Relaxed structures from a DFT study of an N vacancy near the interface of Al2O3 on GaN(0001)

They can include metastable forms and reference structures, such as a clean host or a free molecule. Learned potentials proposed many of the starting structures, and made any amorphous part.

A periodic cell (Al52Ga75H4N74O79, charge -2, net moment 1 μB), relaxed in r2SCAN:
284
Lattice="11.4785 0 0 -0.4415 11.47 0 -0.3313 -0.3754 23.6772" pbc="T T T"
N 2.52 4 0.048
N 7.848 5.487 0.027
N 0.787 10.08 0.032
N 8.728 2.447 0.106
N 10.94 4.776 0.101
N 6.953 8.548 0.145
N 6.527 0.164 0.225
N 0.325 1.678 0.174
N 4.74 6.257 0.162
N 1.673 7.055 0.238
N 3.895 9.357 0.173
N 10.029 7.828 0.296
N 9.141 10.886 0.28
Ga 5.146 1.475 0.667
Ga 2.147 2.191 0.682
Ga 7.343 3.731 0.674
Ga 4.301 4.459 0.738
Ga 2.536 10.618 0.739
Ga 10.466 3.001 0.758
Ga 1.214 5.231 0.78
Ga 9.564 5.994 0.795
Ga 6.546 6.743 0.771
Ga 3.47 7.565 0.81
Ga 0.331 8.349 0.829
Ga 5.656 9.819 0.824
Ga 10.956 11.328 0.795
Ga 8.286 0.724 0.854
Ga 8.67 9.08 0.889
N 2.098 2.189 2.648
N 5.172 1.434 2.654
N 10.486 2.956 2.703
N 7.38 3.722 2.666
N 4.298 4.48 2.691
N 1.212 5.249 2.718
N 9.591 6.006 2.738
N 6.518 6.779 2.723
N 3.426 7.553 2.739
N 2.528 10.612 2.697
N 10.942 11.362 2.732
N 8.273 0.681 2.775
N 0.34 8.32 2.755
N 8.708 9.082 2.805
N 5.637 9.844 2.755
Ga 3.417 0.926 3.34
Ga 5.624 3.209 3.336
Ga 2.54 3.962 3.342
Ga 6.491 0.174 3.372
Ga 0.342 1.686 3.353
Ga 8.71 2.477 3.37
Ga 10.92 4.737 3.369
Ga 7.823 5.492 3.37
Ga 4.749 6.262 3.357
Ga 1.66 7.032 3.381
Ga 10.046 7.791 3.393
Ga 6.943 8.557 3.417
Ga 3.856 9.346 3.372
Ga 0.785 10.098 3.405
Ga 9.168 10.872 3.404
N 6.501 0.168 5.315
N 3.408 0.922 5.291
N 0.333 1.675 5.303
N 8.716 2.458 5.317
N 5.625 3.219 5.29
N 2.537 3.96 5.283
N 10.903 4.729 5.303
N 7.821 5.509 5.316
N 4.742 6.277 5.298
N 1.649 7.021 5.309
N 10.05 7.791 5.331
N 3.852 9.343 5.31
N 0.773 10.083 5.339
N 9.173 10.863 5.342
N 6.953 8.57 5.352
Ga 5.167 1.442 5.949
Ga 4.293 4.498 5.941
Ga 1.199 5.229 5.938
Ga 8.278 0.666 5.963
Ga 2.088 2.192 5.973
Ga 10.49 2.945 5.973
Ga 7.387 3.729 5.967
Ga 9.59 6.013 5.974
Ga 6.498 6.783 5.982
Ga 3.408 7.55 5.961
Ga 0.34 8.288 6.005
Ga 8.738 9.07 5.994
Ga 5.616 9.85 5.972
Ga 2.532 10.611 5.981
Ga 10.941 11.364 6
N 1.162 5.172 7.841
N -0.081 -0.125 7.945
N 8.288 0.653 7.903
N 5.156 1.456 7.888
N 2.079 2.184 7.925
N 10.485 2.911 7.918
N 7.387 3.734 7.914
N 4.286 4.523 7.882
N 9.574 6.012 7.914
N 6.499 6.806 7.925
N 3.397 7.566 7.88
N 0.346 8.271 7.934
N 8.759 9.068 7.936
N 5.62 9.87 7.908
N 2.524 10.616 7.917
Ga 6.501 0.202 8.528
Ga 8.712 2.438 8.548
Ga 5.599 3.244 8.522
Ga 2.525 3.985 8.537
Ga 6.971 8.607 8.54
Ga 3.401 0.92 8.578
Ga 0.33 1.645 8.624
Ga 10.874 4.718 8.551
Ga 7.814 5.532 8.587
Ga 4.703 6.329 8.558
Ga 10.087 7.767 8.633
Ga 3.838 9.333 8.562
Ga 0.787 10.031 8.623
Ga 9.188 10.858 8.589
Ga 1.642 6.933 8.694
N 6.506 0.303 10.455
N 3.377 0.974 10.527
N 8.705 2.45 10.48
N 5.584 3.29 10.456
N 2.529 4.05 10.493
N 10.774 4.695 10.505
N 4.666 6.411 10.494
N 6.998 8.681 10.475
N 3.894 9.462 10.486
N 9.216 10.878 10.536
N 0.326 1.619 10.619
N 7.758 5.562 10.552
N 10.133 7.751 10.577
N 0.815 9.99 10.57
Ga 1.106 5.449 10.852
Ga 5.654 9.988 11.008
Ga 5.137 1.524 11.127
Ga 10.453 2.918 11.127
Ga 7.367 3.734 11.059
Ga 4.305 4.614 11.069
Ga 6.44 6.908 11.111
Ga 8.824 9.083 11.114
Ga 8.283 0.672 11.177
Ga 2.085 2.276 11.163
Ga 2.526 10.643 11.191
Ga 9.534 6.028 11.257
Ga 3.28 7.752 11.273
Ga -0.493 11.226 11.293
Ga 0.664 8.073 11.359
H 8.314 0.616 12.713
O 1.002 5.008 12.734
O 5.411 10.233 12.835
O 7.308 3.326 12.88
O 4.805 4.746 12.935
O 6.618 7.433 12.891
O 4.869 1.75 12.974
O 1.859 2.454 13.021
O 4.123 7.619 13.01
O 9.047 8.99 12.97
O 10.393 2.977 13.087
O -0.256 10.726 13.125
O 2.553 10.871 13.081
O 9.044 6.107 13.153
O 0.133 7.849 13.303
Al 5.608 3.233 13.747
Al 0.522 3.594 13.731
Al 8.188 7.647 13.701
Al 5.406 8.675 13.711
Al 8.737 2.904 13.889
Al 4.146 6.11 13.901
Al 0.861 6.356 13.857
Al 4.179 11.172 13.879
Al 10.579 9.212 14.073
Al 1.15 11.086 14.327
Al 2.818 2.377 14.52
O 2.476 6.15 14.588
O 8.687 1.34 14.784
O -0.237 5.247 14.843
Al 9.41 5.725 14.917
O 6.885 8.596 14.924
O 4.351 9.571 14.925
O 4.147 3.482 14.986
O 5.598 0.535 15.09
O 9.547 7.612 15.132
O 3.123 0.734 15.193
O 0.477 0.758 15.239
O 6.674 2.991 15.243
O 8.964 4.041 15.179
O 1.367 3.145 15.319
O 0.714 9.584 15.25
O 9.435 10.256 15.266
Al 10.195 0.515 15.386
O 4.841 6.536 15.476
Al 7.081 1.214 15.647
O 7.525 5.966 15.739
Al 7.94 9.637 15.971
Al 6.409 7.277 16.175
Al 7.461 4.241 16.294
Al 2.765 6.566 16.294
Al 4.547 0.906 16.525
Al 0.662 2.049 16.64
Al 0.039 5.227 16.624
Al 4.155 9.293 16.607
O 7.257 11.1 16.6
Al 4.352 3.992 16.687
O 0.948 6.739 16.681
O 10.356 1.577 16.807
O 2.765 8.267 16.765
Al 0.999 8.778 16.806
O 9.869 5.847 16.988
Al 9.554 7.604 17.023
O 7.949 8.308 17.148
O 6.202 1.501 17.271
O 3.832 2.4 17.301
O 5.924 4.5 17.392
O 3.176 5.196 17.383
O 5.366 8.179 17.382
O 10.767 8.818 17.428
O 0.187 3.707 17.516
O 4.023 10.825 17.496
O 8.528 3.855 17.772
Al 9.513 2.458 18.037
Al 7.142 0.364 18.113
O 1.537 1.415 18.116
O 1.541 9.765 18.43
Al 9.082 5.367 18.711
O 8.513 1.171 18.77
Al 3.306 2.32 18.981
O 9.655 7.187 19.049
Al 1.567 -0.067 19.122
Al 5.057 7.702 19.057
Al 10.306 9.329 19.066
Al 5.883 4.633 19.202
O -0.61 11.043 19.233
Al 2.904 5.342 19.313
O 5.93 10.78 19.288
Al 0.333 3.493 19.367
O 2.163 3.678 19.403
O 4.63 6.023 19.373
O 1.616 6.641 19.421
O 8.718 10.12 19.381
Al 4.11 10.653 19.383
O 10.579 2.22 19.458
O 10.691 4.949 19.522
O 3.739 8.82 19.473
O 3.391 0.586 19.597
Al 1.923 8.445 19.645
Al 9.898 0.51 19.68
O 4.822 3.254 19.691
O 7.531 5.194 19.71
Al 7.145 9.649 19.849
Al -0.235 6.678 19.857
O 6.493 8.073 19.944
O 0.083 8.511 20.095
O 1.571 -0.311 21.108
O 6.73 2.065 21.34
O 0.529 3.604 21.308
O 3.028 5.167 21.285
O 3.973 10.624 21.338
O 9.347 0.635 21.409
O 3.397 2.274 21.541
O 5.791 4.774 21.521
O 2.022 8.624 21.471
Al 5.237 2.926 21.55
O 8.948 3.843 21.576
Al 7.591 5.126 21.644
O 10.783 6.329 21.592
O 7.248 9.745 21.625
Al 3.141 0.447 21.665
O 8.013 6.914 21.73
O 4.824 7.634 21.743
Al 2.236 3.649 21.824
O 10.021 9.264 21.769
Al 0.463 9.579 21.765
Al 8.342 2.126 21.902
Al 10.599 4.512 21.887
Al 6.623 8.062 21.888
Al 4.463 5.893 21.983
Al 3.652 8.993 21.993
Al 8.76 10.478 22.139
Al 9.613 7.531 22.153
H -0.031 1.281 22.83
H 6.231 -0.241 22.881
H 1.339 6.712 22.896
N 3.078 0.502 23.638
N 5.252 2.855 23.634

A periodic cell (Al52Ga75H4N74O79, charge +3), relaxed in r2SCAN:
284
Lattice="11.4785 0 0 -0.4415 11.47 0 -0.3313 -0.3754 23.6772" pbc="T T T"
N 7.858 5.51 0.046
N 8.744 2.47 0.123
N 2.53 4.026 0.075
N 10.952 4.803 0.146
N 0.8 10.1 0.06
N 6.539 0.185 0.238
N 0.337 1.707 0.204
N 4.746 6.277 0.188
N 6.96 8.569 0.156
N 3.897 9.366 0.201
N 1.679 7.075 0.276
N 10.038 7.85 0.318
N 9.157 10.916 0.287
Ga 5.162 1.497 0.675
Ga 2.159 2.217 0.701
Ga 7.356 3.753 0.682
Ga 10.475 3.026 0.786
Ga 4.312 4.479 0.758
Ga 1.226 5.256 0.814
Ga 9.57 6.02 0.818
Ga 6.556 6.765 0.781
Ga 3.475 7.581 0.839
Ga 5.664 9.841 0.826
Ga 2.548 10.641 0.755
Ga 10.968 11.356 0.807
Ga 8.297 0.747 0.859
Ga 0.338 8.37 0.854
Ga 8.678 9.11 0.891
N 5.183 1.464 2.669
N 2.108 2.227 2.681
N 10.498 2.996 2.742
N 7.393 3.751 2.687
N 4.303 4.507 2.728
N 6.529 6.806 2.746
N 2.539 10.643 2.722
N 8.285 0.714 2.789
N 1.223 5.281 2.766
N 9.606 6.033 2.774
N 3.432 7.578 2.78
N 0.349 8.347 2.794
N 8.716 9.114 2.817
N 5.646 9.873 2.768
N 10.949 11.397 2.753
Ga 3.43 0.961 3.335
Ga 5.639 3.234 3.333
Ga 6.504 0.204 3.363
Ga 0.349 1.72 3.36
Ga 8.721 2.505 3.375
Ga 2.546 3.996 3.365
Ga 10.935 4.772 3.397
Ga 7.835 5.518 3.372
Ga 4.764 6.289 3.36
Ga 1.668 7.061 3.402
Ga 10.045 7.824 3.392
Ga 6.952 8.589 3.409
Ga 3.87 9.378 3.368
Ga 0.791 10.136 3.4
Ga 9.172 10.904 3.401
N 6.512 0.204 5.321
N 3.417 0.965 5.305
N 0.337 1.719 5.332
N 8.733 2.495 5.343
N 5.639 3.249 5.305
N 7.844 5.54 5.338
N 4.758 6.308 5.329
N 3.867 9.379 5.33
N 2.532 4.009 5.35
N 10.934 4.776 5.377
N 1.657 7.061 5.377
N 10.045 7.827 5.355
N 6.959 8.607 5.362
N 0.775 10.13 5.354
N 9.172 10.898 5.358
Ga 5.184 1.471 5.933
Ga 4.317 4.52 5.924
Ga 3.44 7.593 5.927
Ga 2.543 10.655 5.947
Ga 11.374 -0.061 5.98
Ga 8.279 0.704 5.956
Ga 2.095 2.219 5.965
Ga 10.496 2.984 5.979
Ga 7.4 3.761 5.958
Ga 1.214 5.277 5.979
Ga 9.598 6.052 5.984
Ga 6.527 6.819 5.959
Ga 0.319 8.35 5.959
Ga 8.732 9.111 5.983
Ga 5.637 9.896 5.954
N -0.099 -0.074 7.949
N 8.284 0.696 7.921
N 5.17 1.478 7.887
N 7.405 3.768 7.923
N 4.309 4.536 7.89
N 6.526 6.839 7.921
N 3.427 7.602 7.912
N 0.319 8.337 7.94
N 5.635 9.911 7.916
N 2.532 10.655 7.902
N 2.081 2.229 7.953
N 10.507 2.985 7.966
N 9.595 6.056 7.966
N 8.749 9.102 7.951
N 1.203 5.294 8.063
Ga 1.671 7.121 8.428
Ga 6.505 0.239 8.545
Ga 3.426 0.954 8.542
Ga 8.72 2.472 8.543
Ga 5.632 3.247 8.502
Ga 2.585 3.992 8.518
Ga 4.762 6.322 8.491
Ga 6.962 8.639 8.536
Ga 3.869 9.403 8.505
Ga 0.787 10.113 8.55
Ga 0.325 1.685 8.608
Ga 10.859 4.767 8.582
Ga 7.822 5.554 8.575
Ga 10.052 7.826 8.63
Ga 9.164 10.894 8.571
N 5.61 3.266 10.442
N 4.739 6.346 10.431
N 6.472 0.308 10.506
N 3.392 0.962 10.504
N 8.733 2.487 10.485
N 6.941 8.684 10.492
N 3.846 9.407 10.453
N 0.819 10.031 10.489
N 9.167 10.888 10.532
N 0.316 1.638 10.627
N 2.584 4.038 10.554
N 7.798 5.564 10.551
O 1.697 7.086 10.64
N 10.074 7.799 10.605
N 10.88 4.786 10.679
Ga 1.2 5.265 10.776
Ga 2.095 2.22 11.124
Ga 7.378 3.739 11.054
Ga 4.394 4.575 11.073
Ga 6.486 6.888 11.097
Ga 3.557 7.667 11.114
Ga 8.711 9.125 11.148
Ga 5.613 9.997 11.054
Ga 2.528 10.644 11.119
Ga 8.263 0.707 11.192
Ga 5.113 1.544 11.178
Ga 10.451 2.923 11.181
Ga -0.543 11.24 11.193
Ga 9.506 6.077 11.337
Ga 0.228 8.438 11.445
H 8.302 0.632 12.73
O 7.262 3.292 12.854
O 4.85 4.781 12.902
O 6.447 7.343 12.905
O 3.922 7.621 12.924
O -0.251 10.24 12.857
O 5.273 10.176 12.868
O 4.629 1.966 12.988
O 1.87 2.45 12.959
O 8.905 8.875 12.98
O 2.489 10.755 12.992
O 10.324 2.826 13.102
O 8.95 6.078 13.153
O 0.196 7.697 13.2
Al 8.02 7.547 13.746
Al 5.296 8.614 13.742
Al 5.606 3.295 13.771
Al 4.13 6.097 13.819
Al 0.39 2.448 13.943
Al 8.636 2.862 13.925
Al 4.016 11.015 14.015
Al 10.409 9.071 14.106
Al 1.044 10.915 14.096
Al 3.044 2.271 14.341
O 0.165 0.736 14.384
O 2.473 6.006 14.449
Al 0.808 6.576 14.395
O -0.252 5.197 14.719
O 8.636 1.315 14.848
Al 9.428 5.686 14.885
O 6.828 8.562 14.9
O 5.504 0.547 15.041
O 4.169 3.513 14.998
O 4.263 9.48 14.981
O 3.074 0.583 15.073
O 9.609 7.604 15.096
O 6.7 2.966 15.209
O 8.961 4.017 15.163
O 0.627 9.585 15.21
O 9.392 10.227 15.241
Al 10.139 0.481 15.313
O 1.463 2.779 15.341
O 4.758 6.638 15.39
Al 7.008 1.167 15.637
O 7.484 5.962 15.627
Al 7.889 9.601 15.954
Al 2.908 6.555 16.184
Al 6.405 7.266 16.202
Al 7.46 4.232 16.281
O 0.924 6.764 16.259
Al 0.02 5.21 16.521
O 7.152 11.035 16.548
Al 4.536 0.874 16.575
O 10.633 1.561 16.659
Al 4.331 3.95 16.718
Al 4.126 9.251 16.698
O 2.711 8.228 16.77
Al 1.004 8.893 16.819
Al 0.85 2.218 16.896
O 9.881 5.825 16.903
Al 9.56 7.573 17.076
O 7.929 8.238 17.082
O 6.183 1.475 17.254
O 3.794 2.361 17.316
O 3.158 5.202 17.315
O 5.925 4.506 17.36
O 5.342 8.121 17.397
O 10.783 8.806 17.419
O 0.288 3.798 17.513
O 4.023 10.806 17.519
O 8.577 3.816 17.716
Al 9.608 2.421 17.886
Al 7.152 0.339 18.088
O 1.606 1.431 18.256
O 1.535 9.791 18.413
O 8.621 1.112 18.56
Al 9.082 5.31 18.72
O 9.641 7.137 18.969
Al 3.343 2.32 19.063
Al 5.059 7.693 19.106
Al 10.343 9.383 19.058
Al 1.606 -0.072 19.219
Al 5.885 4.636 19.204
O -0.584 11.078 19.228
Al 2.891 5.367 19.316
O 4.619 6.009 19.341
O 1.582 6.654 19.317
O 8.735 10.113 19.334
O 5.964 10.792 19.299
O 10.615 2.241 19.35
Al 0.341 3.544 19.449
O 2.174 3.705 19.399
O 3.732 8.826 19.443
Al 4.153 10.648 19.446
O 10.694 4.956 19.502
O 3.445 0.57 19.641
Al 1.916 8.445 19.638
Al 9.916 0.54 19.653
O 4.848 3.25 19.68
O 7.539 5.167 19.691
Al -0.262 6.685 19.846
O 6.508 8.084 19.947
Al 7.177 9.654 19.867
O 0.072 8.508 20.069
O 1.598 -0.319 21.126
O 6.75 2.088 21.338
O 0.527 3.63 21.329
O 3.016 5.205 21.286
O 9.347 0.664 21.367
O 3.994 10.603 21.371
O 3.398 2.298 21.524
O 5.792 4.794 21.519
O 2.018 8.61 21.463
Al 5.259 2.945 21.567
O 8.967 3.867 21.59
O 10.776 6.343 21.584
O 7.286 9.753 21.631
Al 3.173 0.453 21.696
Al 7.599 5.139 21.657
O 8.025 6.924 21.729
O 4.827 7.64 21.731
O 10.046 9.285 21.777
Al 0.473 9.58 21.8
Al 8.355 2.152 21.919
Al 2.244 3.679 21.854
Al 10.602 4.54 21.946
Al 6.634 8.076 21.901
Al 4.462 5.905 22.008
Al 3.644 8.981 22.026
Al 8.786 10.509 22.145
Al 9.619 7.551 22.174
H 6.244 -0.221 22.894
H -0.02 1.317 22.86
H 1.348 6.728 22.932
N 5.262 2.878 23.648
N 3.091 0.527 23.657

A periodic cell (Al52Ga75H4N74O79, charge +2, net moment 1 μB), relaxed in r2SCAN:
284
Lattice="11.4785 0 0 -0.4415 11.47 0 -0.3313 -0.3754 23.6772" pbc="T T T"
N 7.857 5.51 0.044
N 8.742 2.47 0.122
N 2.529 4.026 0.07
N 10.951 4.803 0.138
N 0.799 10.101 0.056
N 6.537 0.184 0.24
N 0.335 1.706 0.201
N 4.745 6.278 0.184
N 6.958 8.569 0.155
N 3.895 9.367 0.196
N 1.677 7.076 0.27
N 10.036 7.851 0.316
N 9.155 10.916 0.288
Ga 5.159 1.497 0.678
Ga 2.157 2.217 0.701
Ga 7.354 3.754 0.686
Ga 10.474 3.026 0.785
Ga 4.311 4.48 0.759
Ga 1.224 5.256 0.811
Ga 9.569 6.019 0.818
Ga 6.554 6.764 0.783
Ga 3.474 7.581 0.838
Ga 5.66 9.84 0.829
Ga 2.546 10.641 0.756
Ga 10.967 11.355 0.81
Ga 8.296 0.747 0.863
Ga 0.337 8.371 0.853
Ga 8.677 9.109 0.895
N 5.18 1.462 2.67
N 2.105 2.224 2.677
N 10.496 2.992 2.737
N 7.39 3.748 2.688
N 4.301 4.506 2.724
N 6.525 6.803 2.746
N 2.537 10.64 2.722
N 8.282 0.711 2.79
N 1.221 5.279 2.757
N 9.604 6.031 2.77
N 3.431 7.576 2.775
N 0.345 8.345 2.789
N 8.714 9.11 2.819
N 5.642 9.87 2.768
N 10.947 11.394 2.754
Ga 3.425 0.959 3.342
Ga 5.634 3.234 3.34
Ga 6.5 0.202 3.368
Ga 0.347 1.719 3.367
Ga 8.72 2.504 3.381
Ga 2.542 3.994 3.368
Ga 10.934 4.769 3.399
Ga 7.835 5.516 3.378
Ga 4.758 6.287 3.368
Ga 1.665 7.058 3.403
Ga 10.045 7.819 3.4
Ga 6.948 8.585 3.413
Ga 3.866 9.373 3.376
Ga 0.788 10.13 3.406
Ga 9.171 10.901 3.406
N 6.508 0.199 5.322
N 3.411 0.961 5.308
N 0.334 1.715 5.335
N 8.731 2.491 5.346
N 5.632 3.247 5.307
N 2.527 4.005 5.338
N 7.842 5.535 5.34
N 4.75 6.303 5.332
N 3.862 9.372 5.335
N 10.931 4.77 5.363
N 1.654 7.057 5.362
N 10.045 7.819 5.359
N 6.955 8.601 5.363
N 0.771 10.121 5.357
N 9.169 10.893 5.359
Ga 5.178 1.466 5.939
Ga 4.302 4.514 5.94
Ga 3.425 7.583 5.946
Ga 11.373 -0.066 5.986
Ga 8.277 0.7 5.961
Ga 2.091 2.224 5.98
Ga 10.497 2.987 5.994
Ga 7.394 3.756 5.964
Ga 1.21 5.276 5.993
Ga 9.602 6.038 5.996
Ga 6.521 6.811 5.964
Ga 0.325 8.335 5.977
Ga 8.73 9.103 5.986
Ga 5.631 9.889 5.961
Ga 2.537 10.65 5.955
N -0.101 -0.084 7.95
N 8.28 0.691 7.921
N 5.164 1.471 7.889
N 7.395 3.758 7.924
N 4.289 4.528 7.9
N 6.522 6.829 7.922
N 3.411 7.591 7.922
N 0.324 8.32 7.949
N 8.744 9.094 7.949
N 5.628 9.903 7.92
N 2.526 10.65 7.907
N 2.076 2.234 7.96
N 10.508 2.988 7.973
N 1.198 5.291 7.996
N 9.602 6.034 7.969
Ga 6.5 0.233 8.549
Ga 3.416 0.954 8.547
Ga 8.723 2.471 8.544
Ga 5.616 3.245 8.506
Ga 4.752 6.313 8.495
Ga 1.658 7.08 8.51
Ga 6.957 8.628 8.538
Ga 3.857 9.391 8.512
Ga 0.322 1.68 8.612
Ga 2.541 4.018 8.569
Ga 10.907 4.772 8.639
Ga 7.826 5.544 8.576
Ga 10.049 7.808 8.619
Ga 0.782 10.098 8.559
Ga 9.163 10.887 8.572
N 5.603 3.257 10.445
N 4.732 6.335 10.435
N 6.468 0.297 10.508
N 3.387 0.949 10.507
N 8.725 2.472 10.486
N 7.787 5.552 10.55
N 6.939 8.672 10.492
N 3.842 9.402 10.46
N 0.809 10.017 10.504
N 9.164 10.877 10.528
N 0.31 1.624 10.627
N 2.553 4.038 10.559
O 1.692 7.108 10.585
N 10.066 7.777 10.591
N 10.89 4.77 10.666
Ga 7.37 3.727 11.049
Ga 2.092 2.223 11.11
Ga 4.361 4.558 11.066
Ga 6.477 6.874 11.098
Ga 3.533 7.653 11.104
Ga 8.718 9.11 11.134
Ga 5.609 9.985 11.053
Ga 2.52 10.636 11.131
Ga 8.262 0.695 11.191
Ga 5.106 1.536 11.176
Ga 10.45 2.927 11.164
Ga -0.548 11.231 11.206
Ga 1.202 5.234 11.296
Ga 9.513 6.039 11.316
Ga 0.263 8.358 11.371
H 8.299 0.618 12.73
O 7.273 3.285 12.855
O 4.871 4.776 12.894
O 6.451 7.344 12.908
O 3.92 7.615 12.919
O 5.271 10.169 12.867
O -0.272 10.321 12.889
O 4.639 1.962 12.995
O 1.88 2.411 12.959
O 8.914 8.889 12.969
O 2.489 10.78 13.009
O 10.332 2.82 13.098
O 8.954 6.085 13.144
O 0.2 7.758 13.198
Al 8.033 7.563 13.731
Al 5.29 8.606 13.741
Al 5.619 3.297 13.765
Al 4.147 6.09 13.81
Al 0.402 2.47 13.941
Al 8.655 2.864 13.916
Al 4.027 11.02 14.012
Al 10.429 9.084 14.079
Al 1.028 10.937 14.091
Al 3.059 2.281 14.335
Al 0.838 6.513 14.275
O 0.19 0.774 14.444
O 2.507 5.984 14.468
O -0.258 5.189 14.705
O 8.647 1.324 14.851
Al 9.43 5.694 14.872
O 6.834 8.575 14.894
O 5.535 0.532 15.035
O 4.181 3.523 14.995
O 4.257 9.481 14.98
O 3.116 0.615 15.105
O 9.596 7.612 15.086
O 6.699 2.97 15.214
O 8.957 4.026 15.156
O 0.638 9.613 15.213
O 9.404 10.236 15.24
Al 10.148 0.491 15.325
O 1.478 2.819 15.339
O 4.778 6.657 15.377
Al 7.02 1.175 15.637
O 7.49 5.967 15.646
Al 7.9 9.61 15.944
Al 2.898 6.562 16.173
O 0.93 6.78 16.203
Al 6.41 7.279 16.192
Al 7.461 4.238 16.276
Al 0.036 5.231 16.497
Al 4.531 0.878 16.553
O 7.175 11.046 16.555
O 10.627 1.579 16.675
Al 4.333 3.958 16.713
Al 4.127 9.254 16.695
O 2.719 8.226 16.785
Al 1.006 8.875 16.793
Al 0.851 2.237 16.884
O 9.896 5.833 16.899
Al 9.56 7.579 17.053
O 7.935 8.255 17.082
O 6.183 1.477 17.251
O 3.803 2.371 17.315
O 3.163 5.215 17.315
O 5.925 4.508 17.363
O 5.349 8.13 17.396
O 10.79 8.799 17.412
O 0.299 3.822 17.509
O 4.027 10.811 17.515
O 8.577 3.826 17.714
Al 9.602 2.429 17.895
Al 7.152 0.345 18.086
O 1.606 1.442 18.245
O 1.534 9.794 18.407
O 8.614 1.124 18.576
Al 9.084 5.321 18.712
O 9.639 7.142 18.965
Al 10.347 9.388 19.042
Al 3.346 2.325 19.054
Al 5.061 7.697 19.099
Al 1.607 -0.066 19.203
Al 5.887 4.639 19.201
O -0.584 11.085 19.215
Al 2.892 5.374 19.304
O 4.621 6.014 19.343
O 1.579 6.659 19.31
O 8.74 10.117 19.338
O 5.965 10.795 19.298
O 10.616 2.25 19.354
Al 0.344 3.554 19.438
O 2.179 3.711 19.397
O 3.734 8.83 19.443
Al 4.152 10.653 19.436
O 10.689 4.959 19.508
O 3.442 0.575 19.635
Al 1.914 8.452 19.627
Al 9.918 0.545 19.653
O 4.851 3.252 19.683
O 7.54 5.171 19.69
Al -0.266 6.692 19.842
O 6.508 8.087 19.947
Al 7.18 9.656 19.863
O 0.069 8.515 20.065
O 1.594 -0.314 21.119
O 6.75 2.088 21.339
O 0.53 3.636 21.323
O 3.016 5.211 21.283
O 9.351 0.666 21.369
O 3.992 10.608 21.366
O 3.398 2.3 21.523
O 5.793 4.796 21.519
O 2.017 8.615 21.455
Al 5.259 2.947 21.567
O 8.965 3.867 21.589
O 10.777 6.349 21.582
O 7.286 9.755 21.629
Al 3.169 0.456 21.692
Al 7.598 5.141 21.655
O 8.024 6.927 21.728
O 4.827 7.644 21.731
Al 2.245 3.683 21.85
O 10.046 9.287 21.779
Al 0.472 9.583 21.795
Al 8.355 2.153 21.92
Al 10.602 4.543 21.937
Al 6.633 8.079 21.901
Al 4.461 5.908 22.005
Al 3.642 8.985 22.02
Al 8.786 10.51 22.145
Al 9.618 7.554 22.173
H 6.242 -0.221 22.895
H -0.022 1.315 22.857
H 1.347 6.73 22.927
N 5.261 2.878 23.646
N 3.089 0.527 23.654
